Relaxed structures from a DFT study of a regular Si-Si bond near the interface of SiO2 on Si0.75Ge0.25(001) strained to Si

They can include metastable forms and reference structures, such as a clean host or a free molecule. Learned potentials proposed many of the starting structures, and made any amorphous part.

A reaction's end (Ge20H9NO69Si113), relaxed in r2SCAN:
212
Lattice="10.8886 0 0 0 10.8886 0 0.5327 0.1803 30.2467" pbc="T T T"
O 8.363 2.726 0.248
O 2.86 8.211 0.159
Si 4.444 4.137 0.615
Si 1.705 7.115 0.606
Si 3.978 9.333 0.639
Si 1.32 1.285 0.693
Si 7.287 1.576 0.753
Si 7.498 7.394 0.769
Si 9.191 9.12 0.759
Si 9.478 3.788 0.851
Si 2.865 5.433 1.852
Si 2.864 0.058 1.971
Si 5.722 2.791 2.04
Si 8.364 5.541 1.978
Si 0.145 8.222 1.977
Si 5.627 8.222 1.952
Si 8.338 10.872 2.1
Si 0.087 2.609 2.177
Si 4.258 1.428 3.32
Si 1.546 4.083 3.312
Si 4.251 6.797 3.272
Si 7.037 4.169 3.4
Si 9.746 6.827 3.382
Si 1.517 9.577 3.356
Si 6.901 9.572 3.413
Si 9.658 1.299 3.537
Si 2.926 2.785 4.712
Si 2.923 8.201 4.669
Si 8.349 8.213 4.718
Ge 5.559 0.052 4.787
Si 8.356 2.787 4.791
Ge 0.192 5.432 4.757
Ge 5.584 5.472 4.759
Ge 0.181 10.849 4.86
Ge 1.581 6.858 6.134
Ge 1.586 1.426 6.171
Ge 6.975 1.438 6.184
Si 4.235 4.102 6.165
Si 9.712 4.098 6.188
Ge 6.999 6.869 6.16
Si 4.216 9.535 6.152
Si 9.66 9.506 6.2
Si 2.915 5.475 7.547
Si 8.365 5.473 7.547
Si 0.17 8.188 7.538
Si 5.605 8.231 7.544
Si 0.179 2.763 7.561
Si 5.597 2.787 7.563
Si 2.932 10.918 7.56
Si 8.343 10.918 7.554
Si 4.273 1.421 8.937
Si 9.694 1.406 8.917
Si 1.557 4.106 8.908
Si 7.001 4.112 8.906
Si 4.256 6.86 8.907
Si 9.702 6.854 8.913
Si 1.548 9.552 8.878
Si 6.976 9.577 8.922
Si 2.926 2.788 10.299
Si 8.35 2.77 10.299
Ge 5.624 5.471 10.288
Ge 11.057 5.459 10.287
Si 2.915 8.244 10.267
Si 8.357 8.236 10.273
Ge 0.18 10.902 10.278
Ge 5.638 0.064 10.353
Ge 1.582 1.392 11.698
Si 4.272 4.116 11.709
Si 9.671 4.121 11.689
Ge 1.577 6.853 11.674
Ge 6.999 6.882 11.696
Si 4.222 9.591 11.699
Si 9.699 9.563 11.681
Ge 7.043 1.45 11.822
Si 11.1 2.811 13.01
Si 11.011 8.168 13.018
Si 5.625 8.294 13.035
Si 3.002 5.546 13.075
Si 8.334 5.471 13.088
Si 5.549 2.783 13.175
Si 2.931 10.938 13.153
Si 8.459 10.89 13.174
Si 1.622 4.135 14.325
Si 9.687 1.617 14.436
Si 9.667 6.855 14.439
Si 1.539 9.435 14.353
Si 6.96 9.596 14.444
Si 6.895 4.221 14.474
Si 4.291 7.007 14.46
Si 4.294 1.35 14.605
Ge 11.118 5.475 15.697
O 10.748 1.104 15.821
Si 8.21 2.811 15.771
Si 2.933 2.858 15.829
Si 8.217 8.142 15.779
Ge 5.641 5.697 15.892
Si 2.884 8.254 15.896
Ge 5.532 10.704 16
Si 0.388 10.341 16.104
Si 9.881 3.921 16.938
O 1.922 2.194 16.992
Si 7.23 1.103 17.09
Si 4.066 4.475 17.095
Si 1.759 6.555 17.117
Si 9.328 9.596 17.148
H 1.411 10.606 17.131
Si 0.325 2.105 17.204
Ge 6.891 7.114 17.487
O 8.424 10.916 17.518
H 3.459 0.173 17.656
O 2.885 5.481 17.674
Si 3.59 9.586 17.746
O 4.913 3.838 18.333
H 9.653 4.278 18.34
O 6.768 1.924 18.444
O 0.922 7.078 18.421
O 9.757 8.835 18.534
O 10.864 1.279 18.56
Si 5.419 8.572 18.674
Si 6.241 3.309 19.094
O 7.439 4.409 19.14
Si 10.504 7.569 19.226
N 2.63 9.37 19.173
O 9.486 6.315 19.331
Si 7.887 5.96 19.407
O 6.076 9.825 19.55
H 1.995 10.082 19.499
H 2.416 8.474 19.581
O 4.964 7.465 19.839
Si 10.749 1.298 20.186
O 5.773 3.05 20.603
O 9.205 1.275 20.704
O 0.623 2.628 20.674
O 10.992 8.119 20.673
O 0.539 10.81 20.753
O 4.56 0.748 20.998
O 7.585 6.272 20.981
Si 5.614 10.408 20.996
O 3.177 2.948 21.203
Si 4.599 7.656 21.408
Si 4.626 2.302 21.452
O 1.529 4.986 21.53
Si 10.834 9.493 21.521
O 3.043 7.243 21.621
Si 1.678 3.357 21.664
O 6.944 11.005 21.689
Si 8.52 0.326 21.847
O 4.931 9.19 21.828
O 9.258 9.771 21.778
O 5.466 6.682 22.363
Si 2.27 6.093 22.459
Si 6.956 6.072 22.459
O 6.924 4.504 22.881
O 0.717 9.3 22.921
O 5.104 2.501 22.99
O 1.312 2.831 23.147
O 8.764 0.995 23.293
O 3.356 5.246 23.308
O 1.269 6.793 23.512
O 7.742 6.905 23.605
Si 6.113 3.458 23.825
H 1.752 3.212 23.915
Si 0.639 8.169 24.08
O 10.002 7.865 24.451
Si 8.069 1.211 24.732
O 7.114 2.518 24.674
Si 3.84 5.13 24.836
O 5.244 4.343 24.865
Si 8.614 7.231 24.926
O 7.207 10.771 25.13
O 1.398 8.701 25.387
O 2.667 4.233 25.513
O 4.006 6.587 25.506
O 8.848 5.839 25.737
O 9.273 1.487 25.775
O 7.932 8.332 25.912
O 5.422 8.836 25.932
Si 6.877 9.543 26.143
H 2.846 10.651 26.084
O 0.745 2.69 26.402
Si 4.507 7.667 26.608
Si 2.135 9.477 26.601
Si 2.021 3.582 26.838
Si 10.136 2.261 26.892
Si 9.005 5.234 27.23
O 3.208 8.413 27.233
O 9.368 3.649 27.256
O 3.137 2.653 27.545
O 5.33 4.161 27.629
O 6.927 10.19 27.637
O 5.352 6.84 27.727
O 1.051 9.975 27.702
O 1.631 4.797 27.821
O 5.383 1.462 27.97
O 7.606 5.445 28.003
O 10.198 6.067 27.974
O 10.33 1.207 28.116
Si 4.587 2.844 28.232
Si 6.025 5.478 28.295
Si 6.178 0.253 28.713
Si 0.608 5.558 28.808
Si 11.039 10.785 28.775
O 9.953 9.766 29.425
O 1.425 6.756 29.521
O 5.136 10.22 29.545
H 7.751 7.341 29.58
O 7.257 0.958 29.687
O 4.439 3.155 29.819
O 10.961 4.481 29.876
O 5.791 5.395 29.906
O 1.038 0.357 30.044
H 2.381 2.442 29.985

A reaction's end (Ge20H9NO69Si113), relaxed in r2SCAN:
212
Lattice="10.8886 0 0 0 10.8886 0 0.5327 0.1803 30.2467" pbc="T T T"
O 2.837 8.2 0.132
O 8.354 2.711 0.235
Si 4.431 4.121 0.624
Si 1.677 7.107 0.573
Si 3.961 9.322 0.603
Si 1.298 1.302 0.695
Si 7.276 1.569 0.749
Si 7.477 7.383 0.74
Si 9.168 9.108 0.728
Si 9.463 3.786 0.824
Si 2.835 5.421 1.826
Si 2.85 0.05 1.937
Si 0.121 8.209 1.947
Si 5.604 8.21 1.922
Si 5.712 2.777 2.039
Si 8.344 5.532 1.951
Si 8.318 10.854 2.079
Si 0.07 2.622 2.171
Si 4.229 6.78 3.238
Si 4.237 1.411 3.3
Si 1.526 4.083 3.305
Si 1.502 9.562 3.315
Si 7.028 4.156 3.383
Si 9.725 6.813 3.358
Si 6.876 9.557 3.389
Si 9.64 1.281 3.504
Si 2.898 8.18 4.629
Si 2.903 2.768 4.69
Ge 0.163 5.421 4.745
Ge 5.56 5.453 4.723
Si 8.323 8.195 4.692
Ge 5.53 0.031 4.766
Si 8.338 2.76 4.764
Ge 0.161 10.825 4.816
Ge 1.548 1.403 6.131
Si 4.218 4.086 6.136
Ge 1.562 6.847 6.108
Ge 6.972 6.844 6.126
Si 4.18 9.506 6.118
Ge 6.953 1.415 6.155
Si 9.687 4.065 6.163
Si 9.648 9.483 6.165
Si 0.155 2.733 7.538
Si 5.573 2.766 7.532
Si 8.326 5.433 7.507
Si 2.896 5.46 7.515
Si 0.14 8.154 7.518
Si 5.572 8.201 7.505
Si 2.87 10.878 7.512
Si 8.335 10.897 7.51
Si 4.216 1.381 8.85
Si 6.978 9.529 8.849
Si 9.657 1.388 8.898
Si 1.544 4.081 8.867
Si 6.968 4.094 8.89
Si 4.229 6.841 8.889
Si 9.682 6.782 8.872
Si 1.497 9.524 8.869
Si 2.908 2.751 10.239
Si 8.32 8.146 10.209
Ge 5.613 10.921 10.205
Si 8.326 2.77 10.289
Ge 5.587 5.449 10.281
Ge 11.03 5.391 10.268
Si 2.874 8.212 10.253
Ge 11 10.864 10.271
Ge 1.529 1.401 11.629
Si 9.607 9.472 11.629
Si 4.267 9.574 11.591
Ge 6.925 1.43 11.692
Si 4.237 4.069 11.681
Si 9.673 4.075 11.732
Ge 1.535 6.794 11.656
Ge 7 6.818 11.703
Si 2.998 0.093 12.956
Si 10.961 8.117 12.991
Si 5.572 8.228 12.986
Si 8.223 10.809 12.977
Si 11.03 2.69 13.072
Si 2.914 5.42 13.057
Si 5.58 2.808 13.154
Si 8.351 5.444 13.151
Si 1.658 9.451 14.051
Si 9.608 1.216 14.293
Si 1.517 4.088 14.412
Si 4.317 6.83 14.355
Si 6.839 9.559 14.428
Si 4.162 1.491 14.512
Si 9.618 6.888 14.545
Si 7.025 4.082 14.575
Si 0.323 10.754 15.341
Si 2.812 8.113 15.6
Si 8.355 2.498 15.813
Ge 11.009 5.395 15.842
Si 3.018 3.05 15.934
Ge 5.805 5.73 15.886
Si 8.262 8.386 15.87
Ge 5.458 10.933 15.854
O 1.149 0.943 16.233
H 11.052 8.546 16.268
N 10.969 9.495 16.615
Si 10.053 3.555 17.031
Si 3.904 9.552 17.04
Si 4.151 4.698 17.125
Si 1.712 6.627 17.099
H 9.778 0.4 17.189
Si 7.083 1.072 17.253
H 0.846 9.635 17.278
Si 0.852 1.992 17.447
O 2.337 2.667 17.435
Si 9.241 9.901 17.413
Ge 6.942 7.229 17.514
O 2.954 5.713 17.657
H 2.927 10.436 17.744
O 7.8 10.655 17.915
O 0.944 7.392 18.339
O 6.568 2.079 18.426
H 9.636 3.92 18.399
O 4.882 4.116 18.458
Si 5.267 8.55 18.614
O 0.531 1.174 18.81
O 9.646 8.99 18.763
Si 6.192 3.471 19.145
O 7.463 4.492 19.152
O 9.582 6.356 19.224
Si 10.512 7.697 19.252
Si 7.979 6.03 19.387
O 5.701 9.89 19.457
O 4.717 7.505 19.769
Si 10.987 1.175 20.367
O 9.376 1.071 20.636
O 5.782 3.142 20.658
O 11.056 8.073 20.734
O 0.636 2.557 20.979
O 7.73 6.349 20.975
Si 5.597 10.384 20.991
O 0.753 10.715 21.001
O 4.654 0.787 21.16
O 3.221 2.935 21.326
Si 4.542 7.638 21.382
O 7.073 10.785 21.484
Si 4.696 2.353 21.551
O 1.561 4.94 21.669
O 3.016 7.239 21.74
Si 10.972 9.396 21.673
Si 8.608 0.212 21.797
O 4.928 9.155 21.823
Si 1.744 3.322 21.861
O 9.405 9.701 21.963
O 5.497 6.625 22.193
Si 7.01 6.114 22.411
Si 2.323 6.041 22.577
O 7.032 4.554 22.874
O 5.218 2.564 23.07
O 0.85 9.128 23.062
O 8.676 1.03 23.186
O 1.476 2.832 23.374
O 3.484 5.218 23.352
O 7.672 6.989 23.604
O 1.357 6.647 23.716
Si 6.243 3.534 23.866
H 1.964 3.237 24.099
Si 0.676 8.019 24.222
O 10.015 7.716 24.452
Si 8.117 1.228 24.683
O 7.238 2.589 24.717
O 5.397 4.434 24.915
Si 3.95 5.139 24.888
Si 8.577 7.219 24.925
O 7.232 10.809 25.112
O 4.045 6.61 25.539
O 2.804 4.207 25.566
O 1.324 8.548 25.586
O 9.386 1.438 25.667
O 8.71 5.811 25.731
O 7.986 8.378 25.901
O 5.469 8.85 25.928
H 2.795 10.57 26.005
Si 6.916 9.575 26.127
O 0.788 2.705 26.381
Si 4.571 7.685 26.633
Si 2.15 9.428 26.662
Si 10.179 2.235 26.823
Si 2.064 3.574 26.853
O 9.362 3.599 27.173
Si 8.977 5.178 27.198
O 3.29 8.433 27.286
O 3.129 2.613 27.592
O 5.291 4.165 27.646
O 6.961 10.21 27.624
O 5.433 6.845 27.73
O 1.659 4.797 27.818
O 1.137 9.985 27.796
O 10.198 6.02 27.89
O 5.397 1.46 27.957
O 10.348 1.186 28.055
O 7.621 5.348 28.055
Si 4.587 2.826 28.249
Si 6.037 5.455 28.313
Si 6.183 0.246 28.7
Si 0.593 5.547 28.768
Si 11.033 10.79 28.785
O 9.933 9.76 29.395
O 1.383 6.761 29.488
O 5.135 10.198 29.509
H 7.73 7.327 29.552
O 7.245 0.947 29.689
O 4.452 3.119 29.839
O 10.932 4.476 29.837
O 5.773 5.386 29.92
H 2.359 2.435 29.964
O 0.945 0.394 30.096

A reaction's end (Ge20H9NO69Si113), relaxed in r2SCAN:
212
Lattice="10.8886 0 0 0 10.8886 0 0.5327 0.1803 30.2467" pbc="T T T"
O 2.838 8.228 0.136
O 8.348 2.739 0.237
Si 4.432 4.134 0.622
Si 1.68 7.133 0.579
Si 3.96 9.349 0.612
Si 1.304 1.314 0.69
Si 7.276 1.589 0.747
Si 7.478 7.405 0.749
Si 9.172 9.123 0.741
Si 9.456 3.811 0.833
Si 2.839 5.443 1.821
Si 2.854 0.076 1.947
Si 5.607 8.237 1.925
Si 5.713 2.797 2.04
Si 8.344 5.557 1.962
Si 0.127 8.232 1.958
Si 8.322 10.879 2.077
Si 0.074 2.644 2.16
Si 4.229 6.809 3.235
Si 4.242 1.436 3.307
Si 1.529 4.107 3.298
Si 1.503 9.592 3.323
Si 7.025 4.182 3.384
Si 9.729 6.839 3.364
Si 6.881 9.585 3.39
Si 9.64 1.315 3.497
Si 2.904 8.211 4.632
Si 2.907 2.8 4.688
Ge 0.174 5.449 4.744
Ge 5.561 5.487 4.72
Si 8.33 8.227 4.693
Ge 5.542 0.059 4.77
Si 8.344 2.794 4.762
Ge 0.16 10.867 4.81
Ge 1.55 1.438 6.126
Si 4.222 4.121 6.131
Ge 1.569 6.877 6.109
Ge 6.973 6.877 6.12
Si 4.189 9.538 6.12
Ge 6.965 1.448 6.156
Si 9.694 4.1 6.16
Si 9.651 9.53 6.158
Si 0.162 2.771 7.535
Si 5.584 2.804 7.521
Si 2.908 5.493 7.517
Si 8.336 5.474 7.497
Si 0.157 8.217 7.5
Si 5.581 8.233 7.507
Si 2.878 10.919 7.503
Si 8.339 10.93 7.522
Si 4.216 1.431 8.835
Si 9.676 6.868 8.832
Si 9.678 1.419 8.898
Si 1.547 4.122 8.866
Si 6.981 4.127 8.878
Si 4.245 6.87 8.894
Si 1.529 9.559 8.871
Si 6.965 9.574 8.862
Ge 5.57 0.067 10.208
Si 2.924 2.795 10.24
Ge 11.043 5.505 10.2
Si 8.322 8.202 10.213
Si 8.334 2.796 10.27
Ge 5.613 5.48 10.281
Si 2.909 8.249 10.267
Ge 11.042 10.906 10.27
Ge 1.592 1.417 11.646
Si 9.681 4.196 11.614
Si 9.641 9.521 11.616
Ge 6.906 1.45 11.664
Si 4.251 4.116 11.685
Ge 1.551 6.846 11.652
Ge 7.002 6.867 11.709
Si 4.272 9.604 11.653
Si 11.099 2.884 12.893
Si 8.247 10.861 12.941
Si 10.987 8.168 12.99
Si 5.619 8.279 13.047
Si 5.569 2.816 13.145
Si 2.958 5.502 13.058
Si 8.368 5.476 13.111
Si 2.977 10.951 13.073
Si 9.579 1.542 13.997
Si 1.539 9.504 14.234
Si 1.593 4.106 14.359
Si 4.263 6.959 14.424
Si 6.982 4.155 14.516
Si 9.698 6.862 14.494
Si 7.008 9.534 14.479
Si 4.263 1.43 14.57
Si 10.936 0.122 15.105
Si 8.379 2.627 15.687
H 9.875 10.174 15.74
Ge 11.12 5.442 15.764
Si 2.755 8.206 15.789
Si 3.018 2.978 15.897
Ge 5.753 5.747 15.864
Si 8.387 8.217 15.928
Ge 5.665 10.895 15.922
O 0.834 0.978 16.251
Si 10.025 3.704 16.919
Si 4.169 4.599 17.08
Si 4.046 9.594 17.126
Si 7.42 1.05 17.198
Si 1.737 6.573 17.202
H 0.847 10.366 17.23
Si 0.719 2.104 17.421
O 2.27 2.598 17.363
Ge 7.011 7.078 17.54
Si 9.492 9.49 17.548
O 2.989 5.604 17.669
N 11.195 9.642 17.663
O 8.519 10.835 17.753
H 3.19 10.568 17.871
H 9.516 4.078 18.24
O 4.975 3.874 18.301
O 6.814 1.914 18.448
O 0.91 7.026 18.539
Si 5.399 8.479 18.649
H 0.687 9.526 18.591
O 11.208 1.391 18.813
O 9.393 8.479 18.874
Si 6.239 3.278 19.108
O 7.455 4.335 19.242
Si 10.464 7.356 19.407
Si 7.961 5.86 19.465
O 9.593 5.992 19.49
O 5.954 9.774 19.519
O 4.755 7.452 19.771
Si 10.857 1.176 20.367
O 5.713 2.98 20.586
O 9.259 1.065 20.684
O 11.013 7.947 20.819
O 0.609 10.625 20.824
O 7.592 6.313 20.989
Si 5.6 10.318 21.011
O 4.578 0.676 21.072
O 0.559 2.452 21.129
O 3.155 2.848 21.307
Si 4.502 7.58 21.374
Si 4.624 2.237 21.503
Si 10.885 9.346 21.632
O 1.501 4.866 21.696
O 2.966 7.168 21.665
O 6.982 10.818 21.663
O 4.87 9.103 21.805
Si 8.551 0.183 21.86
Si 1.707 3.252 21.919
O 9.316 9.645 21.915
O 5.415 6.596 22.263
Si 6.925 6.061 22.441
Si 2.261 6.011 22.553
O 6.939 4.489 22.851
O 5.163 2.46 23.017
O 0.782 9.184 23.031
O 8.745 0.957 23.26
O 3.415 5.205 23.352
O 1.523 2.79 23.451
O 7.621 6.917 23.628
O 1.306 6.684 23.662
Si 6.165 3.445 23.829
H 1.986 3.255 24.155
Si 0.624 8.052 24.178
O 9.96 7.741 24.405
Si 8.107 1.198 24.718
O 7.186 2.528 24.677
O 5.313 4.332 24.884
Si 3.909 5.119 24.876
Si 8.552 7.195 24.921
O 7.229 10.777 25.139
O 4.069 6.586 25.52
O 1.273 8.569 25.548
O 2.742 4.235 25.578
O 9.34 1.46 25.732
O 8.745 5.796 25.728
O 7.949 8.334 25.916
O 5.441 8.851 25.945
H 2.784 10.557 25.983
Si 6.899 9.549 26.151
O 0.765 2.716 26.429
Si 4.543 7.674 26.626
Si 2.116 9.424 26.632
Si 10.156 2.25 26.875
Si 2.047 3.585 26.88
O 9.346 3.616 27.229
Si 8.983 5.2 27.214
O 3.236 8.402 27.249
O 3.141 2.628 27.581
O 5.312 4.176 27.641
O 6.953 10.192 27.644
O 5.397 6.854 27.743
O 1.115 9.994 27.77
O 5.408 1.472 27.947
O 1.668 4.805 27.858
O 10.207 6.044 27.893
O 7.618 5.405 28.049
O 10.335 1.198 28.1
Si 4.599 2.839 28.241
Si 6.034 5.475 28.316
Si 6.184 0.257 28.703
Si 0.595 5.574 28.783
Si 11.037 10.791 28.792
O 9.943 9.76 29.406
O 1.381 6.794 29.496
O 5.122 10.23 29.516
H 7.736 7.351 29.559
O 7.248 0.963 29.687
O 4.458 3.133 29.83
O 10.922 4.512 29.852
O 5.781 5.397 29.922
H 2.359 2.444 29.951
O 0.977 0.381 30.092

A reaction's end (Ge20H9NO69Si113), relaxed in r2SCAN:
212
Lattice="10.8886 0 0 0 10.8886 0 0.5327 0.1803 30.2467" pbc="T T T"
O 2.821 8.194 0.145
O 8.334 2.706 0.237
Si 4.404 4.112 0.631
Si 1.663 7.099 0.589
Si 3.942 9.316 0.62
Si 1.288 1.273 0.7
Si 7.458 7.375 0.749
Si 9.147 9.1 0.739
Si 7.255 1.564 0.75
Si 9.45 3.774 0.827
Si 2.815 5.412 1.839
Si 5.586 8.2 1.931
Si 2.834 0.038 1.961
Si 5.689 2.768 2.043
Si 8.328 5.521 1.955
Si 0.101 8.201 1.957
Si 8.294 10.848 2.084
Si 0.052 2.601 2.168
Si 4.208 6.773 3.248
Si 4.221 1.403 3.315
Si 1.504 4.067 3.308
Si 1.475 9.553 3.333
Si 7.005 4.15 3.386
Si 9.705 6.804 3.365
Si 6.856 9.549 3.396
Si 9.616 1.274 3.509
Si 2.875 8.17 4.642
Si 2.881 2.759 4.699
Ge 0.144 5.409 4.749
Ge 5.538 5.446 4.732
Si 8.301 8.186 4.698
Si 8.316 2.755 4.768
Ge 0.129 10.819 4.83
Ge 5.513 10.91 4.777
Ge 1.523 1.396 6.139
Si 4.194 4.079 6.145
Ge 1.539 6.834 6.117
Ge 6.948 6.84 6.133
Si 4.159 9.499 6.127
Ge 6.934 1.41 6.163
Si 9.665 4.059 6.167
Si 9.613 9.476 6.179
Si 11.018 2.727 7.546
Si 5.551 2.756 7.537
Si 2.872 5.447 7.529
Si 8.306 5.43 7.508
Si 5.547 8.194 7.516
Si 11.007 8.153 7.519
Si 2.849 10.872 7.517
Si 8.296 10.887 7.534
Si 4.187 1.38 8.858
Si 9.641 1.371 8.905
Si 1.515 4.072 8.883
Si 6.951 4.084 8.886
Si 4.207 6.832 8.898
Si 9.654 6.791 8.868
Si 1.482 9.515 8.872
Si 6.919 9.537 8.882
Si 8.298 8.163 10.206
Si 2.884 2.739 10.256
Si 8.301 2.748 10.28
Ge 5.575 5.439 10.277
Ge 11.004 5.406 10.262
Si 2.851 8.201 10.263
Ge 5.526 10.911 10.258
Ge 11.003 10.863 10.279
Si 9.606 9.474 11.625
Ge 1.534 1.377 11.669
Ge 6.89 1.42 11.691
Si 4.218 4.067 11.679
Si 9.653 4.068 11.694
Ge 1.513 6.795 11.665
Ge 6.976 6.833 11.682
Si 4.164 9.569 11.671
Si 11.039 2.726 13.038
Si 10.94 8.111 13.001
Si 5.552 8.233 12.983
Si 8.235 10.827 12.958
Si 2.91 5.428 13.055
Si 8.332 5.437 13.087
Si 2.86 10.911 13.124
Si 5.535 2.788 13.153
Si 9.606 1.294 14.232
Si 1.424 9.44 14.311
Si 1.553 4.062 14.406
Si 4.267 6.874 14.358
Si 6.897 9.525 14.389
Si 6.969 4.146 14.497
Si 9.644 6.807 14.489
Si 4.184 1.424 14.554
Si 10.889 10.758 15.573
Si 8.372 2.66 15.681
Si 2.813 8.153 15.682
Ge 11.085 5.423 15.814
Si 8.254 8.214 15.79
Si 3.018 2.977 15.948
Ge 5.763 5.748 15.851
Ge 5.611 10.913 15.855
O 1.038 0.9 16.315
Si 10.058 3.634 16.975
Si 3.999 9.615 17.036
Si 7.293 1.174 17.128
Si 4.191 4.614 17.088
Si 1.803 6.594 17.123
Si 9.395 9.764 17.062
O 2.301 2.631 17.447
Si 0.787 2.026 17.452
Ge 6.905 7.221 17.505
H 3.041 10.632 17.54
O 8.368 10.925 17.633
O 3.012 5.622 17.657
H 9.608 4.002 18.329
O 6.777 2.024 18.421
O 4.982 3.987 18.365
O 1.096 7.248 18.449
O 9.975 8.98 18.384
Si 5.309 8.616 18.663
O 11.199 1.24 18.79
Si 6.291 3.408 19.107
O 7.511 4.485 19.151
O 9.572 6.427 19.17
Si 10.594 7.692 19.151
Si 7.982 6.04 19.369
O 5.956 9.898 19.48
H 2.648 10.457 19.528
H 2.329 8.863 19.639
O 4.913 7.491 19.805
N 2.939 9.599 19.978
Si 10.855 1.33 20.366
O 5.818 3.079 20.602
O 10.982 8.203 20.642
O 9.262 1.288 20.707
O 0.625 2.698 20.882
O 7.761 6.325 20.969
H 2.715 9.725 20.958
Si 5.613 10.44 20.975
O 0.583 10.873 21.04
O 4.563 0.782 21.076
O 3.226 2.993 21.242
Si 4.658 7.675 21.401
Si 4.679 2.351 21.48
O 6.971 0.175 21.574
O 1.61 5.044 21.593
Si 10.816 9.496 21.604
O 3.11 7.312 21.732
Si 8.533 0.346 21.823
Si 1.756 3.421 21.776
O 9.231 9.768 21.799
O 5.087 9.178 21.859
O 5.553 6.639 22.254
Si 7.061 6.093 22.418
Si 2.358 6.126 22.537
O 7.035 4.531 22.872
O 5.181 2.565 23.008
O 0.672 9.208 22.997
O 8.749 1.002 23.278
O 1.463 2.918 23.281
O 3.46 5.261 23.346
O 1.356 6.763 23.624
O 7.782 6.953 23.588
Si 6.208 3.51 23.835
H 1.946 3.294 24.024
Si 0.665 8.11 24.18
O 10.056 7.747 24.586
Si 8.088 1.212 24.731
O 7.18 2.551 24.696
O 5.357 4.405 24.885
Si 3.922 5.133 24.878
Si 8.6 7.209 24.958
O 7.201 10.787 25.128
O 2.761 4.201 25.536
O 1.431 8.707 25.451
O 4.024 6.587 25.561
O 9.314 1.441 25.76
O 8.718 5.798 25.758
O 7.937 8.349 25.909
O 5.426 8.84 25.941
Si 6.878 9.554 26.141
H 2.874 10.656 26.155
O 0.754 2.698 26.38
Si 4.535 7.673 26.649
Si 2.168 9.477 26.665
Si 2.033 3.575 26.837
Si 10.156 2.24 26.876
O 9.356 3.61 27.234
Si 8.964 5.186 27.236
O 3.244 8.414 27.292
O 3.107 2.625 27.577
O 5.276 4.165 27.647
O 6.923 10.194 27.636
O 1.624 4.801 27.796
O 5.4 6.846 27.753
O 1.076 9.958 27.761
O 10.173 6.037 27.933
O 5.367 1.457 27.961
O 10.356 1.2 28.108
O 7.595 5.36 28.07
Si 4.562 2.829 28.246
Si 6.011 5.456 28.327
Si 6.153 0.243 28.708
Si 0.581 5.541 28.78
Si 11.023 10.771 28.795
O 9.913 9.754 29.407
O 1.383 6.746 29.501
O 5.104 10.204 29.525
H 7.707 7.327 29.56
O 7.223 0.946 29.688
O 4.419 3.121 29.835
O 10.931 4.459 29.844
O 5.75 5.378 29.932
H 2.34 2.405 29.963
O 0.975 0.334 30.096
